Relaxed structures: P63/mmc Ti(0001) on F-43m BN(110)

5 cells of Ti(0001) on 4 of BN(110), with [1-100] along [1-10]; the film is strained by +0.6% and −1.4% in the plane and +0.2% along its normal. The learned potential PET-MAD placed the film on the substrate, for up to three pairs of terminations. DFT then relaxed up to 6 Å on each side of the interface, with the rest of the substrate held and the rest of the film rigid, and the same atoms of each slab alone.

The strained slab of P63/mmc Ti(0001) alone (Ti25), relaxed in r2SCAN+rVV10:
25
Lattice="-5.1061 0 0 -2.5531 -7.2211 0 0 0 22.4" pbc="T T F"
Ti -3.899 -6.333 6.675
Ti -6.45 -4.888 6.679
Ti -3.897 -3.445 6.677
Ti -1.347 -2 6.678
Ti -3.898 -0.556 6.676
Ti -7.331 -6.325 8.839
Ti -4.774 -4.88 8.84
Ti -2.223 -3.435 8.841
Ti -4.776 -1.992 8.838
Ti -2.224 -0.546 8.84
Ti -3.865 -6.331 11.201
Ti -6.418 -4.887 11.201
Ti -3.865 -3.443 11.201
Ti -1.312 -1.998 11.201
Ti -3.865 -0.554 11.201
Ti -7.324 -6.332 13.565
Ti -4.771 -4.888 13.565
Ti -2.218 -3.444 13.565
Ti -4.771 -2 13.565
Ti -2.218 -0.555 13.565
Ti -3.892 -6.338 15.74
Ti -6.445 -4.894 15.74
Ti -3.892 -3.449 15.74
Ti -1.339 -2.005 15.74
Ti -3.892 -0.561 15.74
